Relaxed structures from a DFT study of an adlayer of OH on Mo/Si-terminated tetragonal MoSi2(110)

They can include metastable forms and reference structures, such as a clean host or a free molecule. Learned potentials proposed many of the starting structures, and made any amorphous part.

A slab (H21Mo28O21Si56), relaxed in rev-vdW-DF2 with the first 42 atoms held:
126
Lattice="12.0174 0 0 -6.0044 10.4182 0 0 0 22.5" pbc="T T F"
Si 10.746 0.245 6
Mo 8.155 0.744 6
Si 5.564 1.243 6
Si 3.021 1.733 6
Mo 0.43 2.232 6
Si 9.857 2.732 6
Si 7.314 3.222 6
Mo 4.723 3.721 6
Si 2.132 4.22 6
Si -0.411 4.71 6
Mo -3.002 5.209 6
Si 6.424 5.708 6
Si 3.881 6.198 6
Mo 1.29 6.697 6
Si -1.301 7.197 6
Si -3.844 7.686 6
Mo 5.583 8.186 6
Si 2.992 8.685 6
Si 0.449 9.175 6
Mo -2.142 9.674 6
Si -4.733 10.173 6
Mo 0 0 8.274
Si 9.426 0.499 8.274
Si 6.884 0.989 8.274
Mo 4.293 1.488 8.274
Si 1.702 1.988 8.274
Si -0.841 2.477 8.274
Mo 8.585 2.977 8.274
Si 5.994 3.476 8.274
Si 3.451 3.966 8.274
Mo 0.86 4.465 8.274
Si -1.731 4.964 8.274
Si 7.744 5.454 8.274
Mo 5.153 5.953 8.274
Si 2.562 6.452 8.274
Si 0.019 6.942 8.274
Mo -2.572 7.441 8.274
Si 6.854 7.941 8.274
Si 4.312 8.431 8.274
Mo 1.721 8.93 8.274
Si -0.871 9.429 8.274
Si -3.413 9.919 8.274
Si 5.522 1.302 10.421
Si 10.726 0.259 10.521
Mo 8.144 0.743 10.524
Mo 0.42 2.22 10.469
Si 7.348 3.241 10.543
Mo 4.766 3.741 10.459
Mo -2.995 5.22 10.51
Mo 1.293 6.658 10.521
Mo 5.58 8.185 10.486
Si 0.421 9.093 10.509
Mo -2.152 9.681 10.461
Si -4.773 10.171 10.479
Si 2.973 1.785 10.578
Si 2.188 4.185 10.611
Si -0.403 4.638 10.597
Si -1.316 7.219 10.584
Si -3.852 7.721 10.616
Si 3.022 8.62 10.59
Si 9.873 2.727 10.689
Si 6.452 5.746 10.652
Si 3.916 6.181 10.692
Si 6.406 0.381 12.371
Mo 4.271 1.383 12.641
Si 5.926 3.294 12.64
Si -0.065 6.532 12.622
Si -3.598 10.064 12.586
Mo 11.949 0.028 12.681
Si 9.375 0.322 12.721
Mo 1.679 8.778 12.705
Mo 0.982 4.313 12.809
Si 7.959 5.567 12.835
Mo 8.461 2.976 12.887
Mo -2.439 7.568 12.867
Mo 5.263 6.059 13.011
Si 2.627 6.317 13.11
Si 4.293 8.462 13.101
Si -0.848 2.466 13.165
Si 6.852 8.071 13.173
Si 1.582 1.878 13.278
Si -1.719 4.872 13.283
O -0.038 7.852 13.603
O -2.475 9.739 13.748
O 5.072 4.157 13.908
O 8.575 1.044 14.064
Si 3.537 3.537 14.28
O 7.109 5.572 14.336
Si 7.075 0.2 14.728
O 4.197 1.949 14.721
H 7.194 6.46 14.819
H -1.37 9.926 14.836
O -1.121 2.395 14.911
O 8.239 3.281 14.929
O 2.348 6.556 14.869
O -2.47 7.526 14.898
O 7.056 8.048 14.918
O 4.177 8.692 14.855
O 11.789 0.115 14.968
O -1.708 5.065 14.971
H -0.39 8.774 15.038
H 11.279 1.019 15.123
O 1.692 1.753 15.055
O 0.803 4.454 15.091
H 1.912 7.406 15.116
H -3.959 8.017 15.136
H 2.926 9.137 15.147
O 1.86 9.217 15.139
H 4.892 9.342 15.149
H 5.102 1.919 15.195
H 9.996 2.716 15.18
H 7.951 4.188 15.154
H -2.209 6.631 15.235
H 0.677 0.36 15.294
H -0.823 4.815 15.337
H 1.481 5.147 15.347
O 4.886 6.306 15.278
H 3.932 6.622 15.34
O -0.486 9.733 15.309
H 2.592 1.491 15.357
H 7.277 2.29 15.457
H 1.055 3.591 15.499
H 5.431 7.085 15.537
O 6.626 1.491 15.648
O 3.293 4.1 15.829
H 4.023 4.692 16.101

A slab (H21Mo28O21Si56), relaxed in rev-vdW-DF2 with the first 42 atoms held:
126
Lattice="12.0174 0 0 -6.0044 10.4182 0 0 0 22.5" pbc="T T F"
Si 10.746 0.245 6
Mo 8.155 0.744 6
Si 5.564 1.243 6
Si 3.021 1.733 6
Mo 0.43 2.232 6
Si 9.857 2.732 6
Si 7.314 3.222 6
Mo 4.723 3.721 6
Si 2.132 4.22 6
Si -0.411 4.71 6
Mo -3.002 5.209 6
Si 6.424 5.708 6
Si 3.881 6.198 6
Mo 1.29 6.697 6
Si -1.301 7.197 6
Si -3.844 7.686 6
Mo 5.583 8.186 6
Si 2.992 8.685 6
Si 0.449 9.175 6
Mo -2.142 9.674 6
Si -4.733 10.173 6
Mo 0 0 8.274
Si 9.426 0.499 8.274
Si 6.884 0.989 8.274
Mo 4.293 1.488 8.274
Si 1.702 1.988 8.274
Si -0.841 2.477 8.274
Mo 8.585 2.977 8.274
Si 5.994 3.476 8.274
Si 3.451 3.966 8.274
Mo 0.86 4.465 8.274
Si -1.731 4.964 8.274
Si 7.744 5.454 8.274
Mo 5.153 5.953 8.274
Si 2.562 6.452 8.274
Si 0.019 6.942 8.274
Mo -2.572 7.441 8.274
Si 6.854 7.941 8.274
Si 4.312 8.431 8.274
Mo 1.721 8.93 8.274
Si -0.871 9.429 8.274
Si -3.413 9.919 8.274
Si 10.772 0.207 10.521
Mo 8.154 0.735 10.517
Si 5.481 1.235 10.516
Mo 0.421 2.211 10.46
Si 9.902 2.752 10.527
Si 7.301 3.298 10.534
Mo 4.713 3.716 10.451
Si -0.362 4.734 10.498
Mo -2.985 5.217 10.527
Si 6.407 5.682 10.541
Si 3.824 6.152 10.51
Mo 1.299 6.717 10.471
Mo 5.562 8.189 10.471
Si 2.971 8.712 10.53
Si 2.159 4.194 10.583
Si -1.246 7.204 10.613
Si -3.845 7.666 10.605
Mo -2.123 9.681 10.592
Si -4.75 10.202 10.579
Si 2.971 1.75 10.696
Si 0.455 9.17 10.669
Si 6.692 1.585 12.487
Si 9.624 0.798 12.578
Mo 5.06 5.782 12.649
Si 4.173 8.082 12.588
Mo 8.603 3.017 12.665
Mo 0.866 4.472 12.675
Si -1.578 4.785 12.656
Si 7.497 5.995 12.729
Si -3.703 9.462 12.651
Mo -2.498 7.332 12.811
Mo 11.992 0.003 12.877
Mo 4.234 1.453 12.901
Mo 1.801 9.004 12.868
Si 2.526 6.417 13.135
Si 1.653 2.075 13.16
Si -0.791 2.518 13.202
Si 3.423 3.872 13.192
Si 0.087 6.912 13.153
Si -0.719 9.218 13.202
O 6.365 0.226 13.45
Si 6.138 3.73 13.603
O 7.721 4.604 13.774
O 2.938 0.016 13.912
O 9.02 0.031 13.994
O 4.981 8.721 13.989
O -2.045 5.497 14.153
Si 6.037 7.429 14.406
H -2.915 5.161 14.493
H 3.612 9.906 14.563
H -2.486 10.019 14.616
O 2.642 6.471 14.809
O 1.736 2.046 14.91
O -1.031 2.607 14.906
O 3.394 4.055 14.902
O 0.76 4.47 14.939
O -0.01 6.853 14.919
O -0.985 9.417 14.941
O 0.229 0.13 14.998
H 8.405 1.452 14.989
O 4.385 1.578 14.955
O 8.519 2.432 14.959
O 5.169 6.143 15.026
O -2.732 7.697 14.964
O 1.753 8.743 14.953
H 3.377 5.023 15.14
H 2.392 7.439 15.103
H 0.884 0.903 15.209
H 2.688 1.905 15.19
H 9.523 2.563 15.172
H 1.662 4.138 15.214
H 0.648 5.453 15.175
H -0.941 6.651 15.157
H -0.799 10.351 15.221
H 4.851 2.355 15.341
H -0.415 3.304 15.265
O 6.068 3.551 15.304
H -3.745 7.887 15.293
H -2.1 8.371 15.324
H 0.89 8.415 15.285
H -5.432 9.664 15.355
H 5.627 5.381 15.466
O 6.983 8.08 15.501
H 6.958 3.248 15.601

A slab (H21Mo28O21Si56), relaxed in rev-vdW-DF2 with the first 42 atoms held:
126
Lattice="12.0174 0 0 -6.0044 10.4182 0 0 0 22.5" pbc="T T F"
Si 10.746 0.245 6
Mo 8.155 0.744 6
Si 5.564 1.243 6
Si 3.021 1.733 6
Mo 0.43 2.232 6
Si 9.857 2.732 6
Si 7.314 3.222 6
Mo 4.723 3.721 6
Si 2.132 4.22 6
Si -0.411 4.71 6
Mo -3.002 5.209 6
Si 6.424 5.708 6
Si 3.881 6.198 6
Mo 1.29 6.697 6
Si -1.301 7.197 6
Si -3.844 7.686 6
Mo 5.583 8.186 6
Si 2.992 8.685 6
Si 0.449 9.175 6
Mo -2.142 9.674 6
Si -4.733 10.173 6
Mo 0 0 8.274
Si 9.426 0.499 8.274
Si 6.884 0.989 8.274
Mo 4.293 1.488 8.274
Si 1.702 1.988 8.274
Si -0.841 2.477 8.274
Mo 8.585 2.977 8.274
Si 5.994 3.476 8.274
Si 3.451 3.966 8.274
Mo 0.86 4.465 8.274
Si -1.731 4.964 8.274
Si 7.744 5.454 8.274
Mo 5.153 5.953 8.274
Si 2.562 6.452 8.274
Si 0.019 6.942 8.274
Mo -2.572 7.441 8.274
Si 6.854 7.941 8.274
Si 4.312 8.431 8.274
Mo 1.721 8.93 8.274
Si -0.871 9.429 8.274
Si -3.413 9.919 8.274
Mo -2.138 9.665 10.432
Si 10.751 0.281 10.535
Mo 8.156 0.745 10.534
Si 5.559 1.246 10.461
Si 2.978 1.703 10.532
Mo 0.44 2.242 10.532
Si 9.888 2.712 10.541
Mo 9.019 5.198 10.464
Mo 1.285 6.703 10.53
Si -1.313 7.194 10.451
Si 2.95 8.689 10.533
Si 7.297 3.287 10.55
Mo 4.712 3.733 10.564
Si 2.113 4.225 10.602
Si -0.422 4.705 10.583
Si 3.88 6.2 10.589
Si -3.878 7.678 10.566
Mo 5.562 8.178 10.552
Si 0.423 9.211 10.586
Si -4.682 10.132 10.558
Si 6.433 5.712 10.679
Si 6.78 1.168 12.625
Mo 4.325 1.43 12.613
Si -0.076 7.06 12.625
Mo -2.52 7.391 12.632
Mo 8.656 2.958 12.706
Si 4.23 8.605 12.662
Mo -5.92 10.357 12.684
Si -0.816 2.359 12.944
Si 3.418 3.845 12.881
Si -1.756 4.963 12.856
Si 2.611 6.464 12.914
Mo 1.758 8.958 12.902
Si -0.981 9.414 12.91
Mo 0.897 4.551 12.964
Mo 5.209 6.01 12.973
Si 1.815 1.933 13.069
Si 6.106 3.526 13.15
Si 9.624 0.524 13.17
Si 7.081 7.876 13.172
Si -3.364 9.931 13.232
Si 7.839 5.429 13.315
O 7.22 0.379 14.048
O 0.408 6.457 14.127
O 4.72 7.902 14.113
O -1.42 4.898 14.54
O -0.735 2.445 14.645
O 8.638 2.856 14.643
O 3.623 3.928 14.559
O 2.923 6.353 14.624
O -0.56 9.276 14.56
H 0.499 10.373 14.64
O 4.523 1.465 14.669
H -0.34 5.982 14.65
O -2.228 7.432 14.694
H 4.037 7.404 14.679
O -5.887 10.356 14.679
O 1.855 1.897 14.773
O 6.149 3.334 14.823
O 1.109 4.254 14.82
O 2.083 8.704 14.842
O 9.589 0.456 14.862
H 3.791 3.011 14.923
H -1.217 3.99 14.905
O 5.52 5.782 14.871
O 7.093 7.937 14.872
O -3.211 9.898 14.921
H 3.081 5.422 14.956
O 8.032 5.386 14.989
H -1.028 8.477 14.962
H 3.992 0.746 15.099
H 1.329 1.123 15.105
H -0.7 1.547 15.062
H 9.04 2.04 15.052
H 5.625 2.521 15.092
H 1.402 3.33 15.089
H -2.705 6.687 15.133
H 6.513 9.521 15.068
H 5.802 4.872 15.18
H 2.22 7.779 15.151
H -3.044 8.958 15.194
H 3.057 10.099 15.187
H 8.232 4.451 15.255
H 6.581 7.183 15.256

A slab (H21Mo28O21Si56), relaxed in rev-vdW-DF2 with the first 42 atoms held:
126
Lattice="12.0174 0 0 -6.0044 10.4182 0 0 0 22.5" pbc="T T F"
Si 10.746 0.245 6
Mo 8.155 0.744 6
Si 5.564 1.243 6
Si 3.021 1.733 6
Mo 0.43 2.232 6
Si 9.857 2.732 6
Si 7.314 3.222 6
Mo 4.723 3.721 6
Si 2.132 4.22 6
Si -0.411 4.71 6
Mo -3.002 5.209 6
Si 6.424 5.708 6
Si 3.881 6.198 6
Mo 1.29 6.697 6
Si -1.301 7.197 6
Si -3.844 7.686 6
Mo 5.583 8.186 6
Si 2.992 8.685 6
Si 0.449 9.175 6
Mo -2.142 9.674 6
Si -4.733 10.173 6
Mo 0 0 8.274
Si 9.426 0.499 8.274
Si 6.884 0.989 8.274
Mo 4.293 1.488 8.274
Si 1.702 1.988 8.274
Si -0.841 2.477 8.274
Mo 8.585 2.977 8.274
Si 5.994 3.476 8.274
Si 3.451 3.966 8.274
Mo 0.86 4.465 8.274
Si -1.731 4.964 8.274
Si 7.744 5.454 8.274
Mo 5.153 5.953 8.274
Si 2.562 6.452 8.274
Si 0.019 6.942 8.274
Mo -2.572 7.441 8.274
Si 6.854 7.941 8.274
Si 4.312 8.431 8.274
Mo 1.721 8.93 8.274
Si -0.871 9.429 8.274
Si -3.413 9.919 8.274
Mo 1.294 6.705 10.419
Mo 8.164 0.729 10.522
Si 2.97 1.74 10.538
Mo 0.429 2.239 10.467
Si 9.922 2.73 10.532
Si 7.3 3.215 10.507
Mo 4.735 3.718 10.529
Si 2.117 4.247 10.496
Si -0.417 4.733 10.547
Si -1.237 7.194 10.545
Si -3.879 7.707 10.516
Si 3 8.663 10.491
Si 0.421 9.173 10.548
Si 10.75 0.241 10.598
Si 5.605 1.231 10.562
Mo -3.003 5.225 10.598
Si 6.409 5.704 10.59
Si 3.84 6.16 10.602
Mo 5.584 8.185 10.559
Mo -2.162 9.682 10.622
Si -4.765 10.202 10.608
Mo 8.625 3.004 12.623
Si 3.272 3.798 12.622
Mo -2.541 7.463 12.643
Mo 4.291 1.504 12.665
Mo 0.911 4.531 12.677
Si 4.156 8.205 12.69
Mo 1.744 8.926 12.657
Si 9.442 0.59 12.818
Si 6.159 3.331 12.842
Si -1.575 4.965 12.889
Si 7.648 5.534 12.886
Mo 5.131 5.904 12.859
Si -3.536 10.053 12.902
Mo 11.974 0.009 12.995
Si 6.976 7.864 12.953
Si -0.711 9.367 12.959
Si 6.795 0.964 13.125
Si -0.817 2.535 13.118
Si 1.698 2.032 13.231
Si 0.037 6.958 13.174
Si 2.451 6.519 13.307
O 3.828 4.507 14.033
O 4.704 8.948 14.092
O 9.346 0.581 14.471
O 5.967 3.633 14.535
H 4.663 4.085 14.547
O 4.297 1.698 14.611
O 8.585 2.978 14.562
O -1.825 5.026 14.581
O 7.733 5.443 14.57
O -2.564 7.552 14.552
O -3.34 9.979 14.581
O 0.922 4.563 14.719
O 6.896 8.068 14.663
H 5.461 8.568 14.664
O 1.769 9.038 14.685
O -0.852 9.462 14.663
O 6.794 1.097 14.813
O -0.867 2.591 14.813
H 6.681 4.292 14.835
O 5.202 6.273 14.816
H 2.838 10.2 14.823
O 0.163 0.247 14.859
O 1.874 2.182 14.925
H 8.683 5.285 14.867
O -0.045 6.895 14.895
H -2.401 9.882 14.898
H 5.211 1.579 15.008
H 9.489 2.783 14.95
H -1.272 5.771 14.952
O 2.67 6.668 14.976
H -1.716 7.751 15.016
H -4.394 8.68 14.97
H 7.467 1.782 15.073
H 2.827 1.929 15.141
H -0.468 3.449 15.099
H 1.485 3.834 15.085
H 2.117 8.196 15.094
H 0.067 9.476 15.054
H 0.757 0.964 15.217
H 0.554 6.156 15.208
H 3.617 6.474 15.233
H 6.011 6.726 15.151
